Relaxed crystal structures

PbLa4Te3 (I4/mmm), relaxed in r2SCAN:
{"group": "I4/mmm", "cell": {"a": 6.535, "c": 13.091}, "sites": [["Pb", "2a", 0, 0, 0], ["La", "4c", 0, 0.5, 0], ["La", "4e", 0, 0, 0.2472], ["Te", "2b", 0, 0, 0.5], ["Te", "4d", 0, 0.5, 0.25]]}

La4GeTe3 (I4/mmm), relaxed in r2SCAN:
{"group": "I4/mmm", "cell": {"a": 6.448, "c": 12.92}, "sites": [["La", "4c", 0, 0.5, 0], ["La", "4e", 0, 0, 0.2357], ["Ge", "2a", 0, 0, 0], ["Te", "2b", 0, 0, 0.5], ["Te", "4d", 0, 0.5, 0.25]]}

Sc4GeTe3 (I4/mmm), relaxed in r2SCAN:
{"group": "I4/mmm", "cell": {"a": 5.779, "c": 11.743}, "sites": [["Sc", "4c", 0, 0.5, 0], ["Sc", "4e", 0, 0, 0.2252], ["Ge", "2a", 0, 0, 0], ["Te", "2b", 0, 0, 0.5], ["Te", "4d", 0, 0.5, 0.25]]}

PbSc4Se3 (I4/mmm), relaxed in r2SCAN:
{"group": "I4/mmm", "cell": {"a": 5.609, "c": 11.182}, "sites": [["Sc", "4c", 0, 0.5, 0], ["Sc", "4e", 0, 0, 0.2558], ["Pb", "2a", 0, 0, 0], ["Se", "2b", 0, 0, 0.5], ["Se", "4d", 0, 0.5, 0.25]]}

PbLa4Se3 (I4/mmm), relaxed in r2SCAN:
{"group": "I4/mmm", "cell": {"a": 6.265, "c": 12.507}, "sites": [["Pb", "2a", 0, 0, 0], ["La", "4c", 0, 0.5, 0], ["La", "4e", 0, 0, 0.2554], ["Se", "2b", 0, 0, 0.5], ["Se", "4d", 0, 0.5, 0.25]]}

PbSc4Te3 (I4/mmm), relaxed in r2SCAN:
{"group": "I4/mmm", "cell": {"a": 5.898, "c": 11.855}, "sites": [["Sc", "4c", 0, 0.5, 0], ["Sc", "4e", 0, 0, 0.2438], ["Pb", "2a", 0, 0, 0], ["Te", "2b", 0, 0, 0.5], ["Te", "4d", 0, 0.5, 0.25]]}
